Relaxed point defects in PbCa3S4 (Pm-3m)

Each is one defect in a periodic cell, named by the atoms that it adds and removes. Nearby atoms may have rearranged, and its site needn't be the most stable one. Unless it was free, the lattice is the bulk crystal's, which may come from another functional.

Ca in place of one S atom (Ca19Pb6S23, charge -2), loosely relaxed in r2SCAN+rVV10:
48
Lattice="-5.7558 -5.7558 5.7558 -5.7558 5.7558 5.7558 -5.7558 0 -11.5116" pbc="T T T"
Ca -8.51 0.094 -8.628
S -5.567 -0.278 -8.231
Ca -8.641 -2.81 -5.8
S -8.469 -0.044 -5.751
Pb -11.352 0.121 -5.819
S -11.385 2.947 -5.745
Pb -5.575 -0.201 -5.57
Ca -8.355 2.665 -5.571
Pb -11.879 -4.809 -4.789
Ca -14.066 0.176 -3.191
S -11.322 0.032 -3.008
Ca -2.76 0.008 -2.858
S -8.683 -2.875 -2.835
Ca -8.552 -0.056 -2.793
S -5.661 -0.048 -2.761
Ca -11.422 2.793 -2.806
S -8.525 2.791 -2.793
S -14.477 -2.688 -2.745
Ca -11.58 -2.631 -2.522
Ca -15.97 -0.632 -0.8
S -5.683 -2.901 -0.12
S -2.82 0.009 -0.061
Ca -8.58 -2.896 0.009
S -8.586 -0.055 -0.002
Pb -5.761 -0.004 0.007
Pb -13.406 0.064 -0.045
S -11.553 2.561 0.022
Ca -8.646 2.768 0.005
S -5.674 2.862 -0.004
S -11.356 -3.131 0.139
Ca -5.654 -2.858 2.691
S -11.432 -0.05 2.842
Ca -8.601 -0.027 2.777
S -5.645 0.043 2.817
Ca -11.517 2.772 2.808
Ca -5.748 2.844 2.784
S -8.587 2.87 2.833
Ca -11.413 -2.881 2.902
S -8.548 -2.89 2.874
Ca -14.307 -0.039 2.973
S -5.639 -2.56 5.352
Pb -11.39 -0.009 5.618
S -8.511 0.049 5.607
Ca -8.523 2.965 5.667
Ca -8.506 -2.839 5.792
S -14.229 -0.063 5.816
S -11.434 0.036 8.508
S -8.544 2.988 8.472

Ca in place of one S atom (Ca19Pb6S23, charge -4), loosely relaxed in r2SCAN+rVV10:
48
Lattice="-5.7558 -5.7558 5.7558 -5.7558 5.7558 5.7558 -5.7558 0 -11.5116" pbc="T T T"
Ca -8.339 0.019 -8.809
S -5.673 -0.457 -8.263
Ca -8.517 -2.744 -5.861
S -8.53 0.024 -5.763
Ca -8.579 2.807 -5.672
Pb -5.64 -0.148 -5.638
Pb -11.036 -4.255 -4.291
Ca -2.84 -0.045 -2.951
S -11.415 0.097 -3.029
S -14.277 -2.877 -2.873
Ca -8.543 0.004 -2.828
S -5.65 -0.032 -2.793
Ca -11.421 2.723 -2.805
S -8.514 2.797 -2.781
S -8.41 -2.7 -2.663
Ca -11.465 -2.324 -2.19
S -5.629 -2.97 -0.192
S -2.801 -0.121 -0.166
Pb -5.756 -0.053 -0.051
Ca -8.572 -2.885 0.033
S -8.566 -0.042 0.01
S -11.388 2.767 0.017
Ca -8.597 2.773 0.002
S -5.577 2.793 0.007
Pb -14.353 0.074 0.051
S -11.429 -2.985 0.286
Ca -5.622 -2.918 2.517
S -8.53 -2.933 2.839
S -11.37 -0.079 2.784
Ca -8.568 -0.068 2.79
S -5.598 0.011 2.761
Ca -11.463 2.746 2.756
S -8.513 2.821 2.826
Ca -5.602 2.797 2.787
Ca -11.411 -2.898 2.955
Ca -14.296 -0.016 3.007
S -5.662 -2.692 5.057
Ca -5.866 5.365 5.185
Pb -11.397 -0.092 5.516
S -8.544 -0.084 5.645
Pb -5.645 -0.061 5.636
Ca -8.546 2.791 5.654
S -5.727 2.787 5.688
Ca -8.302 -3.027 5.759
S -14.263 -0.056 5.793
S -11.502 -0.056 8.363
S -8.54 2.908 8.439
Ca -8.575 0.031 8.5

Ca in place of one S atom (Ca19Pb6S23, charge +3, atomic moments summing to 0.4 μB), loosely relaxed in r2SCAN+rVV10:
48
Lattice="-5.7558 -5.7558 5.7558 -5.7558 5.7558 5.7558 -5.7558 0 -11.5116" pbc="T T T"
Ca -8.701 -0.002 -8.56
S -5.802 0.065 -8.567
S -11.213 2.88 -5.763
S -11.483 -2.883 -5.713
Ca -8.559 -2.915 -5.743
S -8.691 -0.21 -5.724
Pb -5.733 -0.118 -5.651
S -2.919 -0.009 -5.704
Ca -8.319 2.384 -5.568
S -8.586 -2.928 -2.894
Ca -2.88 0.026 -2.872
S -14.307 2.901 -2.902
Ca -11.405 2.9 -2.855
S -8.556 2.899 -2.875
Ca -11.427 -2.808 -2.797
Ca -8.643 -0.058 -2.809
S -11.474 0.046 -2.849
S -5.758 0 -2.843
S -14.325 -2.697 -2.729
Ca -15.459 -0.924 -0.932
Ca -8.574 -2.875 0.023
S -11.374 -2.836 0.047
S -5.67 -2.839 0.005
Pb -11.925 -0.056 0.021
S -8.819 -0.007 -0.031
Pb -5.993 -0.017 0.002
S -11.447 2.844 -0.001
Ca -8.609 2.86 0.009
S -5.703 2.91 0
S -3.02 0.127 0.086
Pb -0.496 0.294 0.3
Ca -8.686 0.009 2.765
Ca -5.775 2.823 2.786
Ca -11.425 -2.865 2.913
S -8.557 -2.881 2.887
Ca -5.705 -2.869 2.864
S -11.558 0.004 2.861
S -5.757 0.003 2.883
Ca -11.463 2.868 2.889
S -8.58 2.923 2.871
Ca -14.381 0.007 3.041
S -8.687 0.086 5.522
Ca -8.667 -2.761 5.703
Pb -11.559 0.007 5.721
Pb -5.769 0.034 5.701
Ca -8.631 2.965 5.677
Ca -8.397 0.196 8.111
S -11.345 0.014 8.687

Ca in place of one S atom (Ca19Pb6S23, charge +1, atomic moments summing to 0.4 μB), loosely relaxed in r2SCAN+rVV10:
48
Lattice="-5.7558 -5.7558 5.7558 -5.7558 5.7558 5.7558 -5.7558 0 -11.5116" pbc="T T T"
S -5.504 -0.092 -8.475
S -11.152 -2.838 -5.907
Ca -8.432 -2.815 -5.771
S -8.586 -0.073 -5.77
S -11.292 2.867 -5.789
Pb -5.692 -0.055 -5.681
Ca -8.416 2.601 -5.686
Ca -11.469 -2.865 -2.857
S -8.552 -2.921 -2.902
S -11.454 -0.005 -2.888
S -14.249 2.9 -2.927
Ca -11.383 2.873 -2.904
S -8.517 2.865 -2.902
Ca -8.625 -0.049 -2.847
S -5.754 -0.024 -2.845
Ca -2.83 -0.025 -2.848
S -14.397 -2.6 -2.654
Ca -16.017 -0.478 -0.545
S -3.324 -0.151 -0.142
S -11.388 -2.902 -0.002
Ca -8.572 -2.893 0.008
S -5.669 -2.919 -0.019
Pb -11.877 -0.043 -0.027
S -8.956 -0.035 -0.04
Pb -6.012 -0.035 -0.019
S -11.395 2.806 -0.018
Ca -8.594 2.829 -0.004
S -5.713 2.847 -0.003
S -8.613 5.73 0.066
Pb -0.979 0.746 0.768
Ca -5.657 -2.895 2.825
S -11.485 -0.026 2.824
Ca -8.644 -0.024 2.787
S -8.557 2.85 2.834
Ca -5.726 2.859 2.833
Ca -11.414 -2.905 2.877
S -8.542 -2.903 2.893
S -5.752 0.002 2.864
Ca -2.984 0.024 2.914
Ca -11.428 2.858 2.877
Ca -14.268 -0.011 3.048
S -8.621 0.001 5.595
Pb -11.52 0.007 5.717
Pb -5.71 -0.018 5.71
Ca -8.543 2.914 5.678
Ca -8.713 -2.83 5.762
Ca -8.455 0.111 8.27
S -11.381 0.016 8.587

Ca in place of one S atom (Ca19Pb6S23, charge -1, atomic moments summing to 0.5 μB), loosely relaxed in r2SCAN+rVV10:
48
Lattice="-5.7558 -5.7558 5.7558 -5.7558 5.7558 5.7558 -5.7558 0 -11.5116" pbc="T T T"
Ca -8.491 0.089 -8.618
S -5.581 -0.311 -8.202
Ca -8.702 -2.818 -5.865
Pb -11.371 0.12 -5.827
S -8.483 -0.067 -5.731
S -11.404 2.965 -5.719
Pb -5.586 -0.225 -5.545
Ca -8.356 2.608 -5.516
Pb -11.81 -4.737 -4.74
S -11.372 0.021 -2.98
S -8.703 -2.939 -2.892
Ca -2.756 0.011 -2.852
Ca -8.564 -0.095 -2.785
Ca -11.451 2.784 -2.824
S -8.543 2.776 -2.788
S -5.67 -0.044 -2.743
S -14.44 -2.567 -2.581
Ca -11.562 -2.635 -2.477
Ca -15.93 -0.645 -0.797
Pb -13.162 0.085 -0.175
S -5.701 -2.906 -0.146
Ca -8.578 -2.916 -0.003
S -8.556 -0.068 -0.01
Pb -5.726 0.007 0.016
S -2.733 0.057 -0.034
S -11.628 2.425 0.016
Ca -8.642 2.751 0.009
S -5.657 2.86 0.02
S -8.485 5.677 0.056
S -11.353 -3.207 0.173
Ca -5.672 -2.835 2.654
S -2.811 -2.742 2.693
Ca -8.62 -0.023 2.763
S -5.627 0.085 2.832
Ca -11.524 2.777 2.812
S -8.596 2.875 2.819
Ca -5.753 2.873 2.801
Ca -11.407 -2.884 2.933
S -8.556 -2.888 2.855
S -11.462 -0.046 2.852
Ca -14.318 -0.082 2.984
S -5.68 -2.541 5.295
Pb -11.4 -0.009 5.619
S -8.52 0.073 5.566
Ca -8.532 3.003 5.641
Ca -8.497 -2.812 5.74
Ca -8.383 0.244 8.236
S -11.425 0.059 8.534

Ca in place of one S atom (Ca19Pb6S23, charge -3, atomic moments summing to 0.4 μB), relaxed in r2SCAN+rVV10:
48
Lattice="-5.7558 -5.7558 5.7558 -5.7558 5.7558 5.7558 -5.7558 0 -11.5116" pbc="T T T"
S -5.931 -0.26 -8.628
Ca -7.726 -2.225 -6.545
S -8.606 0.208 -5.878
Pb -11.449 -0.175 -5.75
Ca -8.551 2.909 -5.78
Pb -5.6 0.088 -5.746
Ca -11.487 5.727 -5.706
Pb -9.461 -3.335 -4.542
S -11.488 -0.132 -2.976
S -5.712 -0.116 -2.952
Ca -11.294 2.663 -3.033
Ca -8.641 -0.289 -2.92
S -8.525 2.713 -2.906
Ca -5.749 2.819 -2.932
Ca -11.76 -2.928 -2.773
Ca -2.834 -0.084 -2.846
S -8.085 -3.012 -2.257
S -11.114 2.736 -0.177
Pb -5.838 -0.19 -0.089
S -2.791 -0.08 -0.071
Ca -8.492 2.713 -0.06
S -11.449 -2.907 -0.002
S -8.591 -0.097 0.004
Pb -13.865 0.18 0.009
S -5.772 2.777 -0.025
S -8.563 5.662 0.118
S -5.621 -2.974 0.177
Ca -8.617 -2.894 0.24
Ca -11.376 2.631 2.57
Ca -2.954 0.037 2.681
Ca -8.622 -0.095 2.813
S -5.758 -0.075 2.771
S -8.571 2.786 2.833
S -2.984 2.858 2.814
S -8.666 -2.973 2.937
Ca -5.701 -2.984 2.928
Ca -5.761 2.827 2.861
S -11.401 -0.144 2.957
Ca -14.319 -0.093 3.068
S -6.202 -3.001 5.614
Ca -8.581 2.831 5.639
Ca -8.809 -2.946 5.723
Pb -11.452 -0.003 5.694
S -8.6 -0.043 5.668
S -5.693 2.878 5.691
S -8.604 2.865 8.343
Ca -8.617 0.015 8.477
S -11.507 -0.081 8.741

Pb in place of one S atom (Ca18Pb7S23, charge -2), loosely relaxed in r2SCAN+rVV10:
48
Lattice="-5.7558 -5.7558 5.7558 -5.7558 5.7558 5.7558 -5.7558 0 -11.5116" pbc="T T T"
S -5.784 -0.003 -8.576
Ca -8.634 -2.793 -5.763
S -8.629 -0.002 -5.76
Pb -5.736 -0.002 -5.75
Ca -8.633 2.788 -5.759
S -2.865 -0.002 -5.702
Ca -11.51 -2.879 -2.881
S -11.474 0.001 -2.94
S -5.749 -0.003 -2.867
Ca -2.879 -0.002 -2.856
Ca -11.51 2.877 -2.882
S -8.63 -2.826 -2.819
Ca -8.63 0 -2.84
S -8.628 2.825 -2.815
S -11.463 -2.928 -0.003
Ca -8.628 -2.856 0.007
S -5.752 -2.886 -0.007
Pb -17.191 0.007 0.011
Pb -14.399 -0.003 -0.002
Pb -11.577 -0.002 -0.012
S -8.569 -0.003 0.019
Pb -5.749 -0.001 -0.002
S -2.927 -0.001 -0.026
S -11.468 2.923 -0.005
Ca -8.626 2.851 0.01
S -5.752 2.884 -0.007
S -2.878 -2.828 2.806
Ca -8.628 0 2.85
Ca -2.869 -0.003 2.83
S -2.878 2.824 2.809
Ca -11.527 -2.864 2.857
S -8.63 -2.878 2.873
Ca -5.734 -2.891 2.888
S -11.458 -0.002 2.917
S -5.754 0 2.864
Ca -11.527 2.858 2.859
S -8.63 2.877 2.874
Ca -5.736 2.891 2.886
Ca -14.397 -0.003 2.973
Ca -8.634 -2.901 5.738
S -5.799 -2.834 5.746
S -8.642 -0.001 5.697
Pb -5.767 0.002 5.747
S -5.793 2.832 5.747
Ca -8.635 2.899 5.736
Pb -11.51 -0.001 5.756
Ca -8.622 0 8.535
S -11.559 -0.001 8.596

Pb in place of one S atom (Ca18Pb7S23, charge -1, atomic moments summing to 0.5 μB), loosely relaxed in r2SCAN+rVV10:
48
Lattice="-5.7558 -5.7558 5.7558 -5.7558 5.7558 5.7558 -5.7558 0 -11.5116" pbc="T T T"
S -5.762 0.002 -8.602
Ca -8.627 -2.75 -5.812
S -8.629 0 -5.759
Pb -5.729 0.003 -5.751
S -2.864 -0.008 -5.703
Ca -8.634 2.751 -5.709
Ca -11.511 -2.879 -2.88
S -8.63 -2.886 -2.875
S -11.497 -0.004 -2.913
S -5.757 -0.004 -2.877
Ca -2.886 -0.001 -2.859
Ca -11.51 2.877 -2.881
Ca -5.761 2.876 -2.891
Ca -8.633 -0.021 -2.839
S -8.628 2.808 -2.808
S -11.473 -2.914 -0.004
Ca -8.627 -2.866 0.003
S -5.758 -2.888 -0.009
Pb -14.384 -0.001 -0.002
Pb -11.486 0.013 0.018
S -8.557 -0.014 0.012
Pb -5.752 -0.001 -0.003
S -2.946 0.01 -0.019
Ca -8.621 2.846 0.021
S -11.472 2.915 -0.004
S -5.749 2.885 -0.002
S -2.88 -2.814 2.799
Ca -2.868 0.017 2.831
S -8.631 -2.879 2.873
Ca -5.746 -2.878 2.882
S -11.482 0.003 2.902
Ca -8.623 -0.002 2.853
S -5.748 0.002 2.872
Ca -11.518 2.875 2.863
S -8.631 2.876 2.873
Ca -5.745 2.878 2.884
Ca -14.388 -0.056 3.017
Ca -8.634 -2.89 5.743
S -8.64 0.005 5.698
Pb -5.774 -0.004 5.747
Ca -8.64 2.904 5.725
Pb -5.773 5.744 5.732
S -5.788 -2.844 5.751
Pb -11.509 -0.001 5.753
S -5.789 2.838 5.75
Ca -8.627 0.048 8.491
S -8.635 -2.874 8.621
S -11.536 -0.006 8.604

One Pb vacancy (Ca36Pb11S48, charge -2), relaxed in r2SCAN+rVV10:
95
Lattice="5.7558 11.5116 5.7558 5.7558 5.7558 -11.5116 -5.7558 11.5116 -5.7558" pbc="T T T"
Ca 0 14.442 -14.443
S 0.003 17.267 -14.383
Pb -0.001 17.266 -11.592
Ca 2.932 8.58 -11.511
Pb -0.002 11.511 -11.509
S 2.866 11.502 -11.509
S 0.001 14.385 -11.518
Ca 2.883 14.387 -11.521
S 2.879 17.267 -11.517
Ca 2.884 20.149 -11.516
S 2.888 23.034 -11.508
Ca 2.931 5.755 -8.687
Ca 5.753 8.582 -8.686
Ca 0 8.633 -8.633
S 2.868 8.635 -8.63
Ca -2.931 11.511 -8.58
S -0.009 11.514 -8.634
Ca 2.877 11.5 -8.628
S 5.753 11.499 -8.643
S -2.875 14.391 -8.643
Ca -0.01 14.396 -8.633
S 2.874 14.385 -8.637
Ca 5.76 14.384 -8.64
S 0.004 17.27 -8.617
Ca 2.874 17.267 -8.629
S 5.762 17.266 -8.635
S 2.881 20.149 -8.63
Ca 5.765 20.147 -8.638
Ca 2.873 23.033 -8.632
S 5.753 23.031 -8.621
Ca 2.878 2.877 -5.755
Pb 0.002 5.755 -5.757
S 2.876 5.758 -5.764
S -0.007 8.629 -5.754
Ca 2.878 8.64 -5.765
S 5.757 8.634 -5.761
Ca -2.932 8.686 -5.755
S -2.873 11.511 -5.752
Pb -0.081 11.51 -5.756
S 2.894 11.514 -5.751
Pb 5.756 11.511 -5.755
Ca -2.93 14.338 -5.759
S -0.005 14.39 -5.754
Ca 2.878 14.389 -5.755
S 5.761 14.387 -5.756
Ca 8.686 14.439 -5.752
Pb 0 17.267 -5.755
S 2.862 17.263 -5.759
Pb 5.837 17.267 -5.754
S 8.628 17.266 -5.758
S -0.001 20.143 -5.75
S 5.763 20.149 -5.757
Ca 2.878 20.138 -5.746
S 2.879 23.02 -5.746
S 0.002 5.746 -2.889
Ca 2.883 5.745 -2.878
Ca -2.878 5.755 -2.877
S -2.875 8.625 -2.875
Ca -0.01 8.631 -2.872
S 2.874 8.629 -2.881
Ca 5.756 8.633 -2.877
Ca -2.928 11.509 -2.928
S -0.006 11.512 -2.876
Ca 2.882 11.511 -2.881
S 5.752 11.508 -2.894
S -2.874 14.394 -2.873
Ca -0.005 14.394 -2.871
S 2.882 14.393 -2.874
Ca 5.765 14.382 -2.878
S 8.631 14.387 -2.868
S 0.002 17.279 -2.867
Ca 2.879 17.277 -2.883
S 5.764 17.264 -2.876
S 2.888 20.143 -2.88
Ca 0 2.824 -2.824
Ca 0.003 20.195 -2.825
S 0.002 2.871 0.003
Pb -0.005 5.669 -0.005
S 2.868 5.743 -0.002
S 0 8.636 0.001
Ca 2.871 8.628 0.005
Pb 0 11.511 0.001
S 2.876 11.51 0.007
S 0 14.386 0
Ca 2.873 14.391 0.01
S 5.754 14.393 0.008
S 2.89 17.276 -0.002
Pb 0.005 17.353 0.006
S -0.003 20.151 -0.002
Pb 5.756 11.512 0.081
Ca 2.878 5.755 2.878
S 2.874 8.628 2.874
Ca 2.928 11.512 2.929
S 5.753 11.51 2.872
S 2.875 14.397 2.876
